Relaxed structures from a DFT study of randomly placed Ca atoms on Al sites in Al2Ca (Fd-3m); 5.9 per 100 lattice sites, or 9% of the Al sites

They can include metastable forms, forms that only their symmetry keeps from distorting, and reference structures, such as a clean host or a free molecule. Many lattices were held, and may come from another functional. Learned potentials proposed many of the starting structures, and made any amorphous part.

A periodic cell (124 Al and 80 Ca atoms), relaxed in PBEsol with the lattice free:
204
Lattice="4.0749 -12.1995 8.1286 -12.1662 -8.1023 -4.0478 8.132 -8.1171 -16.2249" pbc="T T T"
Al -3.078 -15.221 -19.255
Al -1.029 -15.234 -17.184
Al 3.113 -11.214 -17.198
Ca -4.078 -16.293 -16.165
Ca 0.151 -12.324 -16.216
Al -3.058 -19.302 -15.17
Al 3.134 -13.226 -15.169
Al 5.122 -11.198 -15.202
Al 7.09 -9.153 -15.206
Al -1.087 -17.247 -15.101
Al 1.078 -15.213 -15.076
Al -5.112 -13.139 -15.055
Ca -2.064 -22.27 -14.184
Ca 6.115 -14.197 -14.164
Ca 2.152 -10.352 -14.151
Ca 2.099 -18.303 -14.068
Ca -1.976 -14.25 -14.058
Al 1.045 -21.263 -13.187
Al -1.018 -19.283 -13.185
Al -3.024 -17.25 -13.17
Al 5.113 -17.246 -13.153
Al -5.048 -15.275 -13.159
Al -6.991 -13.195 -13.154
Al 9.104 -13.175 -13.157
Al 7.082 -11.165 -13.159
Al 5.142 -9.223 -13.158
Al 3.114 -15.229 -13.13
Al 1.091 -13.277 -13.138
Al -0.932 -11.319 -13.051
Ca -0.037 -24.262 -12.228
Ca 4.107 -20.294 -12.17
Ca 0.05 -16.258 -12.154
Ca 8.112 -16.188 -12.149
Ca -4.034 -12.258 -12.08
Ca 4.11 -12.226 -12.131
Al -1.025 -21.244 -11.193
Al 1.008 -19.26 -11.167
Al 3.051 -25.361 -11.133
Al 5.103 -23.326 -11.076
Al -5.025 -17.253 -11.142
Al 3.087 -17.265 -11.135
Al -3.008 -15.248 -11.116
Al 5.096 -15.212 -11.143
Al -0.969 -13.251 -11.106
Al 7.1 -13.193 -11.148
Al 1.066 -11.263 -11.058
Al -7.014 -11.24 -11.115
Al 3.083 -9.274 -11.063
Al 5.152 -7.158 -11.09
Ca 2.035 -22.233 -10.25
Ca -1.971 -18.214 -10.193
Ca 6.119 -18.208 -10.169
Ca -6.039 -14.243 -10.123
Ca 2.067 -14.233 -10.129
Ca -2.029 -10.269 -10.107
Ca 6.116 -10.21 -10.119
Al -1.11 -23.237 -9.187
Al 5.215 -21.349 -9.21
Al -2.946 -21.226 -9.244
Al -5.03 -19.153 -9.222
Al 3.059 -19.213 -9.186
Al 1.017 -17.236 -9.159
Al 11.151 -19.228 -9.078
Al 9.138 -17.221 -9.134
Al -0.968 -15.239 -9.122
Al 7.098 -15.219 -9.126
Al -3 -13.235 -9.107
Al 5.086 -13.211 -9.136
Al -5.006 -11.236 -9.102
Al 3.108 -11.228 -9.127
Al 1.043 -9.315 -9.127
Al -1.164 -7.286 -9.107
Ca 0.991 -25.271 -9.032
Ca 8.173 -20.354 -8.19
Ca -0.041 -20.284 -8.163
Ca 4.033 -16.191 -8.155
Ca -4.014 -16.221 -8.129
Ca -8.03 -12.251 -8.109
Ca 0.022 -12.231 -8.083
Ca 8.111 -12.167 -8.129
Ca -4.018 -8.203 -8.09
Ca 4.162 -8.198 -8.133
Al 5.077 -19.169 -7.301
Al -2.874 -19.169 -7.197
Al 7.065 -17.176 -7.174
Al -7.136 -15.189 -7.154
Al 9.131 -15.192 -7.175
Ca 3.136 -21.403 -7.076
Al -0.969 -17.246 -7.106
Al 1.019 -15.207 -7.127
Al -5.041 -13.193 -7.114
Al 3.07 -13.22 -7.085
Al -2.999 -11.195 -7.084
Al 5.052 -11.178 -7.119
Al -1.082 -9.251 -7.103
Ca -9.126 -9.151 -7.058
Ca 1.008 -7.117 -7.127
Al 3.173 -5.034 -7.098
Al 0.942 -23.379 -6.827
Ca 2.013 -18.237 -6.155
Ca -6.121 -18.107 -6.231
Ca 6.106 -14.159 -6.184
Ca 10.12 -18.281 -6.13
Ca -1.989 -14.183 -6.115
Ca 2.054 -10.238 -6.076
Ca -1.908 -22.35 -6.002
Ca -5.954 -10.195 -6.02
Ca -2.111 -6.056 -6.035
Al -2.905 -17.216 -5.161
Al 5.116 -17.064 -5.179
Al 3.05 -15.184 -5.151
Al -5.059 -15.1 -5.22
Ca 7.004 -19.366 -5.065
Al -0.949 -19.286 -5.067
Al -7.098 -13.151 -5.061
Al 1 -13.184 -5.098
Al 5.052 -9.145 -5.121
Al 0.971 -21.399 -4.975
Al -9.204 -11.254 -4.973
Al -1.01 -11.18 -5.041
Al -3.03 -9.17 -5.01
Al -4.928 -7.174 -5.034
Al 3.138 -7.102 -5.036
Al 0.983 -5.041 -5.004
Al -11.246 -9.091 -4.93
Ca -0.043 -16.195 -4.097
Ca 8.216 -16.216 -4.073
Ca -4.009 -12.233 -4.057
Ca 3.984 -12.155 -4.104
Ca -3.845 -20.353 -3.965
Ca -8.142 -8.16 -3.974
Ca -0.022 -8.147 -3.982
Ca 4.048 -20.529 -3.865
Ca -5.003 -17.093 -3.072
Al -2.904 -15.077 -3.06
Al -7.058 -11.224 -3.112
Al 1.01 -11.135 -3.063
Al -4.961 -9.197 -3.064
Al 3.033 -9.105 -3.081
Al -0.929 -21.347 -2.986
Al 0.997 -19.418 -2.989
Ca 3.099 -17.338 -3.011
Al 5.107 -15.177 -3.015
Al -9.188 -13.152 -3.031
Al -0.991 -13.171 -3.046
Ca 7.182 -13.089 -2.992
Al -2.986 -7.106 -2.979
Al -1.004 -5.09 -2.983
Al 0.942 -3.18 -2.973
Ca 1.966 -14.143 -2.072
Ca 2.003 -6.087 -2.056
Ca -1.875 -18.261 -2.027
Ca 6.276 -18.24 -1.971
Ca -6.149 -14.051 -1.984
Ca -10.242 -10.157 -2.015
Ca -2.021 -10.142 -2.012
Ca -5.975 -6.082 -1.961
Al 2.961 -11.082 -1.118
Al -2.856 -21.394 -1.014
Al -4.888 -19.248 -0.97
Al 7.237 -15.289 -0.955
Al -1.006 -15.153 -1.012
Al -9.204 -15.114 -0.973
Al 4.965 -13.278 -1.042
Al -3.02 -13.152 -0.972
Al -4.931 -11.24 -1.022
Al 0.978 -9.085 -1.021
Al -1.012 -7.099 -1.003
Al -3.009 -5.089 -0.977
Al 0.962 -17.242 -0.925
Al -7.206 -17.064 -0.901
Ca -7.05 -9.208 -0.936
Ca -0.007 -12.096 -0.078
Ca 3.918 -7.963 -0.076
Ca -4.045 -16.123 -0.02
Ca 4.07 -16.187 0.065
Ca -8.195 -12.228 0.068
Ca -3.945 -8.09 0.065
Ca -0.027 -4.102 0.054
Al -2.838 -19.362 0.87
Al -0.942 -17.299 0.912
Al 1.022 -15.245 0.943
Al 3.015 -13.336 0.859
Al -7.154 -15.124 1.015
Al -5.068 -13.153 1.027
Al -3.029 -11.123 1.024
Al -1.02 -9.08 1.006
Al 0.979 -7.059 1.019
Ca 5.012 -11.24 1.117
Ca 6.148 -14.379 1.999
Ca -2.048 -14.126 1.988
Ca 1.954 -9.945 2.034
Ca -6.221 -18.162 2.075
Ca -3.008 -17.311 3.003
Al -5.131 -15.142 3.04
Ca 1.058 -13.132 3.049
Al 3.098 -15.293 3.116
Al -1.073 -11.051 3.062
Ca 0.089 -16.285 4.148
Ca 4.015 -12.16 4.231
Al -1.036 -13.191 5.147
Al 3.027 -9.062 5.087
Al 0.987 -11.033 5.164
Ca 2.079 -14.278 6.211

A periodic cell (124 Al and 80 Ca atoms), relaxed in PBEsol with the lattice free:
204
Lattice="8.1169 -12.1576 4.0634 -16.2568 -4.0681 4.0626 -0.0057 -8.1055 -16.2433" pbc="T T T"
Al -0.856 -9.077 -15.065
Ca -6.161 -10.141 -14.104
Al 3.072 -15.159 -13.156
Al -9.108 -11.17 -13.182
Al 1.036 -13.169 -13.085
Al -0.894 -11.091 -13.065
Al -3.069 -9.011 -13.058
Ca 0.051 -16.13 -12.059
Ca -12.127 -12.065 -12.11
Ca -0.012 -8.05 -12.113
Ca -4.108 -12.196 -12.047
Al -5.139 -17.188 -11.095
Al 3.059 -17.148 -11.069
Al -3.068 -15.18 -11.068
Al 5.075 -15.17 -11.082
Al -1.009 -13.18 -11.095
Al -9.119 -13.145 -11.13
Al -7.107 -11.16 -11.131
Al 1 -11.131 -11.128
Al -5.122 -9.111 -11.132
Al -3.077 -7.097 -11.143
Al 1.078 -19.231 -11
Al -11.034 -15.217 -11.012
Ca -10.121 -18.261 -10.091
Ca -2.06 -18.156 -10.079
Ca -6.134 -14.184 -10.12
Ca 2.022 -14.173 -10.114
Ca -10.113 -10.219 -10.095
Ca -2.066 -10.142 -10.138
Ca 6.023 -18.18 -10.022
Ca -14.153 -14.169 -9.999
Al -3.077 -21.359 -9.169
Al -5.176 -19.234 -9.161
Al 2.921 -11.139 -9.235
Al 0.965 -9.109 -9.157
Al 3 -19.222 -9.083
Al -7.14 -17.198 -9.108
Al 1.03 -17.159 -9.102
Al -9.133 -15.202 -9.104
Al -1.029 -15.179 -9.118
Al -3.076 -13.17 -9.123
Al -11.148 -13.145 -9.108
Al -13.241 -11.15 -9.092
Al -5.103 -11.161 -9.13
Al -7.114 -9.162 -9.129
Al -1.056 -7.107 -9.143
Ca -4.111 -8.144 -8.153
Ca 0.051 -20.286 -8.109
Ca -8.115 -20.173 -8.058
Ca -12.167 -16.211 -8.069
Ca 4.043 -16.19 -8.082
Ca -4.137 -16.122 -8.123
Ca -8.113 -12.162 -8.129
Ca -0.071 -12.187 -8.13
Al -3.084 -11.184 -7.15
Al -1.092 -9.174 -7.165
Al -7.168 -7.141 -7.158
Al 0.896 -7.101 -7.221
Al -5.193 -21.344 -7.067
Ca -3.085 -19.27 -7.06
Al -9.139 -17.227 -7.098
Al 7.06 -17.229 -7.082
Al -0.975 -17.137 -7.077
Al -7.125 -15.209 -7.114
Al 0.974 -15.212 -7.094
Al 2.926 -13.268 -7.091
Al -5.104 -13.193 -7.124
Al -13.21 -13.135 -7.112
Al -11.17 -11.146 -7.132
Al -9.15 -9.164 -7.123
Al -7.054 -23.318 -6.974
Ca -10.121 -14.168 -6.197
Ca -6.126 -10.176 -6.16
Ca -2.115 -6.184 -6.167
Ca 1.975 -18.272 -6.097
Ca -2.056 -14.209 -6.107
Ca -14.238 -10.152 -6.102
Ca 1.817 -10.245 -6.144
Ca -6.192 -18.215 -6.043
Ca 6.099 -14.266 -6.029
Ca -1 -3.046 -5.288
Al -7.106 -13.218 -5.156
Al -9.13 -11.141 -5.15
Al -3.099 -9.18 -5.151
Al 1.07 -5.103 -5.161
Al -11.204 -17.308 -5.122
Al 5.015 -17.283 -5.079
Al 2.945 -15.271 -5.081
Al -5.113 -15.204 -5.09
Al 0.934 -13.225 -5.07
Al -1.086 -11.194 -5.121
Al -11.14 -9.111 -5.125
Al -5.163 -7.174 -5.113
Al -7.157 -21.267 -5
Al -9.145 -19.267 -5.035
Al -0.968 -19.279 -5.005
Al -3.052 -17.161 -5.002
Ca -12.185 -12.099 -4.257
Ca -4.066 -12.228 -4.201
Ca -0.072 -8.177 -4.167
Ca -8.186 -8.102 -4.152
Ca -4.296 -4.156 -4.211
Ca -8.092 -16.257 -4.101
Ca -0.045 -16.258 -4.051
Ca 3.928 -12.164 -4.096
Ca -4.114 -20.31 -3.965
Al 4.854 -15.304 -3.177
Al -7.207 -11.156 -3.218
Al -13.19 -9.065 -3.163
Al -5.217 -9.128 -3.213
Al -3.117 -7.268 -3.213
Al -0.816 -5.039 -3.159
Al -5.111 -17.258 -3.063
Al 2.916 -17.345 -3.113
Ca -11.238 -15.168 -3.073
Al -3.084 -15.241 -3.101
Al -1.074 -13.23 -3.101
Al -9.062 -13.131 -3.138
Al 0.922 -11.198 -3.112
Al -11.133 -7.096 -3.099
Al -9.162 -5.092 -3.089
Al -7.132 -19.258 -3.044
Al 3.021 -9.219 -3.012
Ca -2.067 -18.255 -2.059
Ca -6.113 -14.299 -2.129
Ca 1.866 -14.251 -2.09
Ca -2.022 -10.211 -2.095
Ca -10.04 -10.125 -2.102
Ca -6.238 -6.191 -2.098
Ca 2.145 -6.118 -2.057
Ca -1.906 -2.005 -2.035
Ca -3.181 -5.064 -1.238
Al 0.936 -17.284 -1.059
Al -1.08 -15.233 -1.056
Ca 4.992 -13.074 -1.054
Ca -13.129 -11.304 -1.148
Ca -5.145 -11.204 -1.072
Al -11.109 -5.071 -1.062
Al -5.241 -2.99 -1.077
Al -5.073 -19.275 -1.029
Al -7.077 -17.247 -1.033
Al -9.028 -15.149 -0.995
Al -3.012 -13.288 -1.042
Al 2.912 -11.041 -0.994
Al 1.038 -9.221 -1.004
Al -7.194 -9.056 -1.037
Al -9.133 -7.11 -1.039
Ca -0.946 -7.101 -1.013
Al -10.971 -13.233 -0.864
Ca -8.106 -20.32 -0.151
Ca -0.063 -12.187 -0.085
Ca -12.089 -8.091 -0.116
Ca -4.06 -16.221 -0.037
Ca -8.163 -12.137 0.046
Ca 4.039 -8.035 -0.007
Ca -8.098 -4.087 -0.013
Ca -4.164 -8.151 0.124
Ca 0.197 -3.973 0.111
Al -9.031 -17.081 0.869
Al -7.059 -15.122 0.941
Al -15.133 -7.015 0.926
Al -13.128 -4.985 0.895
Al 0.951 -15.265 0.956
Al 2.879 -13.168 1.027
Al -11.069 -11.193 1.038
Al 4.891 -10.967 1.017
Al -9.13 -9.089 1.023
Al -5.011 -13.251 1.12
Al -3.075 -11.171 1.055
Al -1.018 -9.113 1.093
Al -7.122 -7.103 1.081
Al -5.181 -5.175 1.131
Ca -3.045 -2.996 1.104
Al 1.086 -7.082 1.192
Al 3.138 -5.095 1.167
Ca -5.965 -18.206 1.956
Ca -2.029 -14.297 2.012
Ca -10.01 -6.034 2
Ca -10.083 -14.114 2.069
Ca 2.054 -10.06 2.077
Ca -6.116 -10.112 2.158
Ca -1.982 -6.175 2.258
Al -5.005 -15.176 3.043
Al 1.04 -13.281 3.046
Ca 7.055 -11.103 3.041
Al -15.118 -5.015 3.048
Al -7.072 -13.132 3.058
Al -9.14 -11.151 3.056
Al -11.012 -9.211 3.116
Al -3.129 -9.08 3.144
Al 4.967 -9.008 3.068
Ca -13.026 -7.087 3.068
Al -7.109 -5.082 3.096
Ca -0.996 -11.191 3.163
Al -5.112 -7.148 3.157
Ca -7.941 -16.083 3.988
Ca -4.14 -12.174 4.128
Ca 3.883 -12.07 4.077
Ca -8.143 -8.092 4.111
Al -9.129 -13.042 5.018
Al -3.001 -15.191 5.101
Al -7.077 -11.117 5.129
Al -0.948 -13.283 5.22
Ca -6.021 -14.166 6.083

A periodic cell (124 Al and 80 Ca atoms), relaxed in PBEsol with the lattice free:
204
Lattice="0.0031 16.23 0.0104 4.0549 -4.0673 -16.2502 -16.2167 -4.0632 -4.0629" pbc="T T T"
Al -9.09 -5.03 -19.265
Al -11.167 -7.033 -19.161
Al -11.204 1.008 -19.242
Al -9.201 2.969 -19.237
Ca -6.179 1.92 -18.36
Ca -10.158 -2.052 -18.261
Ca -6.096 -6.045 -18.245
Ca -10.135 6.05 -18.136
Ca -4.996 5.166 -17.358
Al -2.977 -5.155 -17.343
Al -11.152 -5.111 -17.257
Al -5.112 -3.056 -17.316
Al -7.098 -1.02 -17.324
Al -9.175 0.976 -17.279
Al -1.011 0.98 -17.272
Al -2.942 2.941 -17.332
Al -11.187 3.026 -17.24
Al -7.159 7.21 -17.245
Al -9.102 9.135 -17.195
Al -0.949 9.1 -17.205
Ca -8.083 -4.064 -16.338
Ca 0.109 -4.135 -16.25
Ca -12.211 0.005 -16.291
Ca -4.044 -0.004 -16.346
Ca -0.034 4.029 -16.196
Ca -8.257 4.05 -16.218
Ca 3.988 8.019 -16.166
Ca -12.162 8.1 -16.229
Ca -3.993 8.229 -16.165
Ca 4.015 -0.056 -16.139
Al -9.164 -0.917 -15.355
Al -13.194 -5.137 -15.255
Al -5.146 -5.119 -15.258
Al -11.249 -3.053 -15.335
Al -7.169 0.966 -15.261
Al -13.176 3.04 -15.261
Ca -2.984 -3.086 -15.241
Al -0.913 -0.961 -15.204
Al 1.001 0.983 -15.2
Al 3.023 3.015 -15.198
Al -11.17 5.057 -15.228
Al -9.159 7.11 -15.189
Al -0.992 7.107 -15.16
Al 1.02 9.089 -15.184
Al -7.093 9.175 -15.206
Ca -5.027 3.012 -15.136
Al -2.929 5.194 -15.106
Al 2.975 11.139 -15.074
Ca -6.048 -1.946 -14.255
Ca -10.136 2.03 -14.252
Ca 1.999 -2.05 -14.17
Ca -1.917 1.959 -14.174
Ca 2.001 6.059 -14.189
Ca -10.175 10.079 -14.225
Ca -6.139 6.225 -14.104
Ca -1.963 10.063 -14.14
Ca -9.126 -3.003 -13.261
Al -11.229 -0.898 -13.295
Al -13.145 1.024 -13.3
Al 3.033 1.002 -13.18
Al 1.016 3.015 -13.198
Al -9.149 5.138 -13.213
Al -0.989 5.071 -13.183
Al -11.189 7.088 -13.209
Al -13.146 9.144 -13.2
Al 3.029 9.073 -13.16
Al 1.043 11.101 -13.172
Al -0.919 -3.047 -13.122
Al -2.961 -0.972 -13.135
Al -5.069 0.92 -13.109
Al -7.208 3.074 -13.135
Al -3.016 7.155 -13.121
Al -5.071 9.16 -13.147
Al -7.02 11.095 -13.137
Ca -12.111 4.042 -12.303
Ca -12.231 -4.089 -12.225
Ca 0.057 -0.019 -12.162
Ca -8.092 0.088 -12.162
Ca -8.117 8.137 -12.208
Ca 0.025 8.113 -12.166
Ca -4.064 -4.073 -12.119
Ca -4.008 4.099 -12.102
Al -13.091 -0.999 -11.301
Al -13.101 7.05 -11.281
Al 1.023 -3.07 -11.195
Al -5.054 -0.984 -11.189
Al -2.965 0.942 -11.203
Al -11.122 1.018 -11.229
Al -0.996 3.016 -11.189
Al -9.112 3.053 -11.176
Al 1.034 5.05 -11.208
Al -7.119 5.12 -11.191
Al -5.051 7.109 -11.175
Al -3.024 9.15 -11.172
Al -11.202 9.153 -11.217
Al -0.994 11.136 -11.169
Al -9.115 11.156 -11.158
Al -7.015 -3.026 -11.133
Ca -14.116 2.12 -10.419
Ca -1.997 -2.061 -10.195
Ca -6.088 2.026 -10.247
Ca 2.043 2.01 -10.189
Ca -10.133 6.051 -10.226
Ca -1.977 6.118 -10.232
Ca 2.032 10.143 -10.188
Ca -14.162 10.19 -10.165
Ca -10.145 -2.001 -10.123
Ca -5.998 10.16 -10.144
Al -2.93 2.974 -9.26
Al -11.094 3.055 -9.272
Al -13.032 5.043 -9.341
Al -13.05 -3.12 -9.152
Al -5.075 -3.005 -9.187
Al -7.065 -0.978 -9.175
Al 1.033 -1.033 -9.158
Al -0.997 0.929 -9.207
Al -9.096 1.005 -9.206
Al -5.059 5.179 -9.224
Al 1.025 7.12 -9.235
Al -1.049 9.134 -9.179
Al -7.023 7.051 -9.106
Al -11.223 11.218 -9.099
Al -3.034 11.162 -9.142
Ca -9.132 9.127 -8.999
Ca 0.015 4.024 -8.332
Ca -4.004 -0.094 -8.215
Ca -8.194 4.071 -8.161
Ca -4.04 8.115 -8.201
Ca -0.012 12.184 -8.224
Ca -8.104 12.315 -8.183
Ca -11.997 -0.029 -8.146
Ca -12.194 8.036 -8.055
Al -3.031 5.194 -7.326
Al -1.039 7.151 -7.277
Al 1.026 9.061 -7.298
Al -1.022 -1.064 -7.19
Al 1.016 0.937 -7.218
Ca -13.286 3.007 -7.181
Al -4.979 11.198 -7.197
Al -3.011 13.2 -7.155
Al -11.138 -2.997 -7.071
Al -9.098 -0.965 -7.13
Al -7.156 0.94 -7.106
Ca -5.035 3.032 -7.128
Al -11.122 5.069 -7.079
Al -6.921 8.99 -7.081
Al -15.223 9.102 -7.095
Al -13.124 11.129 -7.106
Al -9.157 6.948 -6.988
Al -15.342 0.939 -6.825
Ca -2.019 1.835 -6.16
Ca -2.139 10.112 -6.154
Ca -6.02 -1.932 -6.138
Ca -10.063 2.003 -6.063
Ca -14.1 -1.976 -5.974
Ca -6.055 6.1 -6.032
Ca -14.259 6.113 -5.931
Ca -10.3 10.157 -5.932
Al -2.996 -1.076 -5.085
Al -11.101 -0.992 -5.053
Al -9.138 5.041 -5.055
Ca -1.109 5.1 -5.102
Al -5.017 9.05 -5.065
Ca 0.98 11.063 -5.119
Ca -7.108 11.161 -5.078
Al -1.072 13.223 -5.086
Al -9.203 -2.938 -5.037
Al -5.054 0.926 -5.013
Al -13.181 0.958 -4.981
Al -7.155 3 -5.012
Ca 1.147 3.016 -5.041
Al -11.231 7.048 -5.025
Al -3.146 7.187 -5.036
Al -13.142 9.017 -5.038
Ca -15.198 11.165 -4.972
Al -15.315 3.014 -4.939
Ca -0.039 -0.094 -4.099
Ca -8.127 7.961 -4.098
Ca -8.102 -0.025 -4.039
Ca -12.196 4.027 -4.003
Ca -0.178 8.117 -4.005
Ca -3.945 12.184 -4.046
Ca -12.116 12.262 -3.98
Ca -4.087 4.016 -3.936
Al -5.008 -1.025 -3.067
Al -9.123 3.039 -3.08
Al -7.076 5.029 -3.06
Al -11.1 1.003 -3.019
Al -3.039 0.952 -3.031
Al -5.07 7.066 -2.984
Al -11.295 9.063 -3.025
Al -9.236 11.391 -3.021
Al -7.013 13.262 -2.952
Al -1.069 2.987 -2.908
Al -3.073 9.103 -2.942
Al -1.09 11.129 -2.927
Ca -6.044 2.007 -2.11
Ca -5.929 10.174 -1.957
Ca -2.09 14.154 -2.006
Ca -2.105 6.116 -1.871
Al -3.021 3.005 -1
Al -3.033 11.15 -0.976
Al -1.095 1.081 -0.948
Al -1.071 9.098 -0.922
